Relaxed point defects in Ca3MgO4 (Cmmm)

Each is one defect in a periodic cell, named by the atoms that it adds and removes. Nearby atoms may have rearranged, and its site needn't be the most stable one. Unless it was free, the lattice is the bulk crystal's, which may come from another functional.

Fe in place of one Ca atom (Ca26FeMg9O36, charge +2, atomic moments summing to 3.9 μB), relaxed in HSE06:
72
Lattice="0 9.3293 -3.3015 0 0 -9.9046 -9.9036 4.6647 0" pbc="T T T"
Ca -9.872 13.954 -13.187
Ca -1.653 6.98 -11.552
O -1.74 9.321 -11.562
Ca -8.258 11.631 -11.564
Ca -4.931 11.64 -11.556
O -8.353 9.316 -11.538
O -4.879 9.309 -11.531
O -3.259 2.24 -9.908
Mg -6.63 4.578 -9.866
Ca -3.302 4.659 -9.898
O -3.343 7.063 -9.908
Mg -3.299 9.328 -9.908
Mg -9.875 9.41 -9.859
Ca -6.627 9.359 -9.882
O -9.893 11.577 -9.901
O -6.61 11.744 -9.914
Ca -9.878 13.961 -9.933
O -9.609 7.026 -9.617
O -6.893 6.959 -9.62
Ca -1.628 2.324 -8.254
O -8.138 4.73 -8.256
O -5.081 4.663 -8.254
O -1.518 4.659 -8.26
Fe -8.252 6.992 -8.258
Ca -4.972 6.998 -8.258
Ca -1.67 7.012 -8.259
O -8.367 9.259 -8.257
O -4.86 9.332 -8.255
O -1.722 9.343 -8.283
Ca -8.244 11.686 -8.251
O -9.611 7.03 -6.895
O -6.897 6.961 -6.898
Mg -6.628 4.581 -6.654
O -3.258 2.264 -6.605
Ca -3.297 4.668 -6.618
O -3.341 7.086 -6.605
Mg -3.343 9.318 -6.615
Mg -9.875 9.411 -6.649
Ca -6.631 9.365 -6.631
O -9.899 11.575 -6.619
O -6.599 11.746 -6.613
Ca -9.901 13.982 -6.605
Ca -4.949 2.342 -4.961
O -1.533 4.633 -4.982
O -8.151 4.672 -4.976
O -5.066 4.694 -4.986
Ca -8.253 6.994 -4.966
Ca -1.643 6.992 -4.959
O -8.354 9.318 -4.975
O -4.882 9.315 -4.987
Ca -8.252 11.659 -4.955
Ca -4.956 11.66 -4.953
Ca -1.67 2.318 -4.932
Ca -4.928 7.006 -4.927
O -1.721 9.338 -4.924
O -3.282 2.268 -3.305
Mg -6.605 4.665 -3.302
Ca -3.3 4.663 -3.303
O -6.606 6.93 -3.304
O 0 6.908 -3.297
O -9.899 7.059 -3.305
O -3.317 7.058 -3.306
Mg -9.899 9.324 -3.309
Ca -6.603 9.338 -3.306
Mg -3.258 9.337 -3.295
O -6.603 11.744 -3.293
Ca -1.673 2.317 -1.681
Ca -4.929 7.003 -1.678
O -1.532 4.627 -1.623
O -8.15 4.67 -1.635
O -5.069 4.688 -1.627
Ca -8.253 6.993 -1.643

Fe in place of one Ca atom (Ca26FeMg9O36, charge +1, atomic moments summing to 4.8 μB), relaxed in HSE06:
72
Lattice="0 9.3293 -3.3015 0 0 -9.9046 -9.9036 4.6647 0" pbc="T T T"
Ca -1.65 6.989 -11.552
O -8.35 9.333 -11.55
O -1.747 9.322 -11.558
Ca -8.258 11.657 -11.56
Ca -4.944 11.657 -11.556
O -4.872 9.32 -11.543
O -3.28 2.246 -9.909
Ca -9.889 4.668 -9.896
Mg -6.615 4.665 -9.893
Ca -3.302 4.657 -9.901
O -3.325 7.061 -9.91
Mg -9.891 9.317 -9.888
Ca -6.613 9.32 -9.896
Mg -3.299 9.326 -9.908
O -9.883 11.576 -9.899
O -6.62 11.743 -9.916
O -6.755 6.929 -9.76
O -9.747 7.06 -9.757
Ca -1.629 2.327 -8.256
O -5.065 4.666 -8.253
O -1.534 4.659 -8.26
O -8.16 4.841 -8.255
Fe -8.252 6.994 -8.257
Ca -4.971 6.998 -8.258
Ca -1.657 6.998 -8.261
O -8.343 9.146 -8.259
O -4.854 9.334 -8.258
O -1.729 9.336 -8.271
Ca -8.244 11.66 -8.256
O -6.756 6.929 -6.757
O -9.748 7.059 -6.754
O -3.276 2.261 -6.604
Ca -9.892 4.669 -6.619
Mg -6.613 4.672 -6.625
Ca -3.298 4.664 -6.613
O -3.32 7.076 -6.604
Mg -9.889 9.323 -6.621
Ca -6.614 9.321 -6.619
Mg -3.315 9.327 -6.612
O -9.892 11.556 -6.622
O -6.603 11.723 -6.614
Ca -9.898 13.982 -6.606
Ca -4.95 2.337 -4.961
Ca -1.645 2.325 -4.953
O -1.538 4.644 -4.968
O -8.155 4.655 -4.963
O -5.061 4.684 -4.971
Ca -8.252 6.993 -4.968
Ca -4.953 7.003 -4.953
Ca -1.645 6.993 -4.957
O -8.35 9.322 -4.958
O -4.872 9.323 -4.971
Ca -8.253 11.659 -4.956
O -1.73 9.333 -4.941
O -3.284 2.261 -3.305
Mg -6.608 4.666 -3.306
Ca -3.3 4.66 -3.304
O -6.604 6.927 -3.306
O -9.901 7.06 -3.304
O -3.316 7.061 -3.305
Mg -9.896 9.322 -3.304
Ca -6.606 9.335 -3.303
Mg -3.286 9.324 -3.299
O -9.9 11.594 -3.296
O -6.612 11.761 -3.291
Ca -4.953 2.333 -1.652
Ca -1.649 2.323 -1.656
O -8.154 4.666 -1.651
Ca -4.956 7.001 -1.656
O -1.538 4.641 -1.638
O -5.063 4.68 -1.642
Ca -8.251 6.995 -1.641

Fe in place of one Ca atom (Ca26FeMg9O36, atomic moments summing to 3.9 μB), loosely relaxed in HSE06:
72
Lattice="0 9.3293 -3.3015 0 0 -9.9046 -9.9036 4.6647 0" pbc="T T T"
Ca -4.961 6.994 -11.55
Ca -1.639 6.994 -11.554
O -8.343 9.327 -11.559
O -1.736 9.331 -11.561
Ca -8.252 11.658 -11.559
O -4.865 9.317 -11.542
Ca -4.948 11.651 -11.55
O -3.295 2.247 -9.907
Ca -9.869 4.696 -9.89
Mg -6.626 4.677 -9.862
Ca -3.302 4.659 -9.911
O -9.871 7.089 -9.881
O -3.317 7.067 -9.91
Mg -9.884 9.281 -9.879
Ca -6.631 9.309 -9.888
Mg -3.298 9.328 -9.908
O -9.892 11.599 -9.906
O -6.61 11.718 -9.908
O -6.71 6.905 -9.805
Ca -1.625 2.335 -8.262
O -8.134 4.714 -8.252
O -5.041 4.661 -8.254
O -1.557 4.665 -8.259
Fe -8.253 6.994 -8.258
Ca -4.977 6.99 -8.251
Ca -1.652 7.004 -8.266
O -8.373 9.276 -8.264
O -4.863 9.323 -8.257
O -1.735 9.337 -8.272
Ca -8.25 11.661 -8.255
Ca -4.96 11.66 -8.26
O -9.792 7.084 -6.71
Mg -9.878 9.311 -6.652
O -3.285 2.258 -6.604
Ca -9.873 4.68 -6.624
Mg -6.622 4.707 -6.636
Ca -3.296 4.665 -6.603
O -6.635 6.9 -6.632
O -3.306 7.077 -6.607
Ca -6.635 9.293 -6.627
Mg -3.32 9.327 -6.606
Ca 0 9.323 -6.601
O -9.903 11.58 -6.614
O -6.603 11.728 -6.609
Ca -1.64 2.329 -4.966
O -8.16 4.662 -4.953
O -5.048 4.667 -4.953
O -1.544 4.652 -4.96
Ca -8.246 6.991 -4.971
Ca -4.952 6.995 -4.953
Ca -1.642 6.998 -4.952
O -8.345 9.323 -4.96
O -4.86 9.323 -4.965
Ca -8.252 11.659 -4.957
Ca -4.957 11.656 -4.959
O -1.742 9.33 -4.946
O -3.291 2.256 -3.314
O 0 2.401 -3.313
Mg -6.607 4.667 -3.298
Ca -3.301 4.662 -3.305
O -6.603 6.922 -3.296
O -3.308 7.07 -3.295
Mg -9.895 9.32 -3.313
Ca -6.6 9.329 -3.309
Mg -3.281 9.328 -3.303
O -9.899 11.588 -3.302
O -6.601 11.737 -3.298
Ca -1.649 2.328 -1.655
O -1.552 4.656 -1.658
O -8.158 4.665 -1.65
O -5.055 4.671 -1.647
Ca -8.261 6.996 -1.638

Fe in place of one Ca atom (Ca26FeMg9O36, charge -1, atomic moments summing to 3 μB), relaxed in HSE06:
72
Lattice="0 9.3293 -3.3015 0 0 -9.9046 -9.9036 4.6647 0" pbc="T T T"
Ca -1.63 7.004 -11.555
O -8.343 9.32 -11.558
O -4.853 9.318 -11.552
O -1.737 9.337 -11.564
Ca -8.244 11.649 -11.551
Ca -4.948 11.643 -11.548
O -3.303 2.249 -9.908
O -0.028 2.454 -9.943
Ca -9.84 4.738 -9.863
Mg -6.615 4.702 -9.866
Ca -3.299 4.658 -9.905
O -6.577 6.873 -9.935
O -3.3 7.068 -9.91
Mg -9.888 9.273 -9.872
Ca -6.646 9.256 -9.869
Mg -3.3 9.327 -9.908
O -9.899 11.624 -9.912
O -6.606 11.696 -9.904
Ca -1.588 2.343 -8.257
O -8.088 4.656 -8.25
O -5.033 4.654 -8.259
O -1.566 4.67 -8.255
Fe -8.253 6.994 -8.258
Ca -5.011 6.98 -8.257
Ca -1.653 7.011 -8.267
O -8.415 9.332 -8.263
O -4.865 9.317 -8.252
O -1.748 9.337 -8.264
Ca -4.97 11.649 -8.26
Ca -8.261 11.668 -8.264
O -3.3 2.256 -6.604
O -0.023 2.45 -6.578
Ca -9.859 4.732 -6.646
Mg -6.615 4.716 -6.641
Ca -3.301 4.666 -6.609
O -6.572 6.869 -6.572
O -0.002 6.942 -6.608
O -3.297 7.075 -6.605
Ca -6.664 9.25 -6.65
Mg -9.889 9.286 -6.648
Mg -3.33 9.317 -6.609
O -6.615 11.725 -6.612
Ca -1.656 2.332 -4.954
O -8.161 4.669 -4.956
Ca -8.252 6.998 -4.994
Ca -4.945 6.993 -4.952
O -8.345 9.327 -4.954
O -4.861 9.32 -4.966
Ca -4.968 11.647 -4.962
Ca -8.252 11.659 -4.955
O -5.032 4.656 -4.943
O -1.566 4.668 -4.944
Ca -1.632 7.007 -4.949
O -1.74 9.335 -4.945
Ca -0.003 0.012 -3.304
O -3.311 2.25 -3.306
O -0.001 2.409 -3.307
Mg -6.605 4.671 -3.305
Ca -3.299 4.662 -3.303
O -6.598 6.914 -3.302
O -3.289 7.074 -3.303
Mg -9.899 9.317 -3.306
Ca -6.598 9.311 -3.305
Mg -3.27 9.336 -3.301
O -9.89 11.592 -3.299
O -6.599 11.712 -3.303
Ca -1.656 2.332 -1.658
O -8.16 4.661 -1.655
O -5.033 4.655 -1.665
O -1.566 4.668 -1.664
Ca -4.944 6.992 -1.655
Ca -8.251 6.99 -1.615

Fe in place of one Ca atom (Ca26FeMg9O36, charge -2, atomic moments summing to 2.4 μB), relaxed in HSE06:
72
Lattice="0 9.3293 -3.3015 0 0 -9.9046 -9.9036 4.6647 0" pbc="T T T"
Ca -1.634 7.006 -11.557
O -8.333 9.319 -11.567
O -1.839 9.306 -11.56
Ca -8.228 11.642 -11.553
O -4.879 9.307 -11.547
Ca -4.944 11.631 -11.547
O -0.039 2.535 -9.989
O -3.304 2.247 -9.911
Ca -3.282 4.649 -9.906
Mg -6.603 4.716 -9.867
O -6.558 6.861 -9.941
O -3.3 7.057 -9.901
Ca -6.671 9.234 -9.861
Mg -9.876 9.292 -9.85
Mg -3.295 9.325 -9.927
O -9.898 11.606 -9.928
O -6.596 11.662 -9.892
Ca -9.82 4.781 -9.815
Ca -1.55 2.322 -8.257
O -7.968 4.582 -8.256
O -4.988 4.648 -8.253
O -1.554 4.684 -8.256
Ca -5.004 6.971 -8.257
Ca -1.64 7.031 -8.273
O -8.408 9.368 -8.252
Ca -4.969 11.64 -8.26
Ca -8.265 11.683 -8.271
Fe -8.477 6.784 -8.247
O -4.882 9.304 -8.248
O -1.771 9.35 -8.247
Ca -9.829 4.782 -6.695
Ca -6.68 9.246 -6.653
Mg -9.88 9.293 -6.654
O -3.301 2.252 -6.601
Mg -6.605 4.724 -6.648
Ca -3.277 4.661 -6.609
O -6.565 6.872 -6.575
O -0.002 6.968 -6.601
O -3.289 7.072 -6.608
Mg -3.32 9.321 -6.612
O -6.618 11.726 -6.612
O -0.042 2.539 -6.523
Ca -1.657 2.344 -4.952
O -5.03 4.651 -4.952
Ca -8.256 7.002 -5.006
Ca -4.941 6.988 -4.959
O -4.866 9.311 -4.973
O -1.753 9.348 -4.95
Ca -4.965 11.64 -4.967
O -8.139 4.679 -4.945
O -1.583 4.691 -4.93
Ca -1.628 7.024 -4.94
O -8.334 9.339 -4.95
Ca -8.253 11.672 -4.946
Ca -0.002 0.022 -3.302
O -3.316 2.256 -3.308
Mg -6.611 4.679 -3.309
Ca -3.307 4.667 -3.309
O -6.595 6.915 -3.307
O -9.901 7.075 -3.305
O -3.296 7.07 -3.312
Mg -9.902 9.326 -3.3
Ca -6.597 9.309 -3.304
Mg -3.266 9.338 -3.292
O -9.887 11.576 -3.288
O -6.584 11.681 -3.317
Ca -1.656 2.343 -1.657
O -5.025 4.646 -1.666
O -8.14 4.67 -1.663
O -1.592 4.68 -1.688
Ca -4.939 6.983 -1.656
Ca -8.25 6.996 -1.603

Fe in place of one Ca atom (Ca26FeMg9O36, charge +4, atomic moments summing to 3.9 μB), relaxed in HSE06:
72
Lattice="0 9.3293 -3.3015 0 0 -9.9046 -9.9036 4.6647 0" pbc="T T T"
Ca -1.656 6.981 -11.556
O -1.737 9.319 -11.555
Ca -8.276 11.601 -11.553
O -8.356 9.323 -11.531
O -4.887 9.319 -11.54
O -3.276 2.242 -9.907
Mg -6.584 4.635 -9.923
Ca -3.299 4.655 -9.897
Mg -0.021 4.695 -9.918
O -3.334 7.07 -9.906
Ca -6.593 9.341 -9.9
Mg -3.3 9.327 -9.907
Ca -0.008 9.313 -9.915
O -9.871 11.563 -9.89
O -6.633 11.756 -9.925
O -9.61 7.031 -9.621
O -6.892 6.96 -9.62
Ca -1.639 2.318 -8.258
O -1.499 4.651 -8.263
O -8.181 5.027 -8.258
Fe -8.253 6.993 -8.257
Ca -4.962 7.006 -8.256
Ca -1.668 6.995 -8.267
O -8.324 8.963 -8.258
O -4.864 9.334 -8.262
O -1.713 9.335 -8.275
Ca -8.228 11.715 -8.263
Ca -4.932 2.33 -8.247
O -5.102 4.673 -8.25
O -9.612 7.029 -6.894
O -6.896 6.959 -6.895
O -3.266 2.255 -6.607
Mg -6.577 4.626 -6.593
Ca -3.3 4.669 -6.617
Mg -0.016 4.69 -6.593
O -3.324 7.083 -6.607
Ca -6.598 9.344 -6.613
Mg -3.329 9.317 -6.611
Ca -0.001 9.328 -6.604
O -9.874 11.519 -6.63
O -6.615 11.725 -6.616
Ca -4.944 2.342 -4.957
O -1.517 4.624 -4.992
O -8.147 4.664 -4.983
O -5.079 4.701 -4.991
Ca -8.252 6.988 -4.962
O -8.363 9.319 -4.974
O -4.885 9.321 -4.978
Ca -8.252 11.658 -4.956
Ca -1.683 2.311 -4.922
Ca -4.917 7.013 -4.926
Ca -1.653 6.991 -4.949
O -1.717 9.332 -4.934
O -3.29 2.266 -3.303
Mg -0.005 4.639 -3.309
Mg -6.596 4.685 -3.302
Ca -3.299 4.662 -3.304
O -6.605 6.936 -3.303
O -9.898 7.053 -3.307
O -3.31 7.058 -3.305
Ca -6.6 9.327 -3.306
Mg -3.271 9.337 -3.296
Ca -0.003 9.31 -3.299
O -9.889 11.594 -3.294
O -6.631 11.8 -3.281
Ca -4.948 2.332 -1.66
Ca -1.682 2.31 -1.683
Ca -4.918 7.012 -1.686
O -1.52 4.622 -1.618
O -8.141 4.669 -1.635
O -5.082 4.699 -1.617
Ca -8.252 6.999 -1.648
